Relaxed crystal structures

YbZrO3 (Pnma), relaxed in r2SCAN:
{"group": "Pbnm", "cell": {"a": 5.551, "b": 5.797, "c": 8}, "sites": [["Yb", "4c", 0.0189, 0.5613, 0.25], ["Zr", "4a", 0, 0, 0], ["O", "4c", -0.1183, -0.0447, 0.25], ["O", "8d", 0.1944, 0.3011, 0.0623]]}

Y2ZrO5 (C2/c), relaxed in r2SCAN:
{"group": "C2/c", "cell": {"a": 11.773, "b": 5.517, "c": 7.662, "beta": 113.53}, "sites": [["Zr", "4a", 0, 0, 0], ["Y", "8f", 0.1392, 0.505, 0.2504], ["O", "4e", 0, 0.8184, 0.25], ["O", "8f", 0.0746, 0.3273, 0.4564], ["O", "8f", 0.175, 0.1543, 0.1471]]}

Y2ZrO5 (P21/m), relaxed in r2SCAN:
{"group": "P2_1/m", "cell": {"a": 6.487, "b": 3.746, "c": 9.087, "beta": 88.97}, "sites": [["Zr", "2e", 0.573, 0.25, 0.8304], ["Y", "2e", 0.1069, 0.75, 0.8463], ["Y", "2e", 0.769, 0.75, 0.4738], ["O", "2e", 0.4947, 0.75, 0.8982], ["O", "2e", 0.2616, 0.25, 0.7734], ["O", "2e", 0.0508, 0.75, 0.6083], ["O", "2e", 0.8744, 0.25, 0.9013], ["O", "2e", 0.617, 0.25, 0.6091]]}
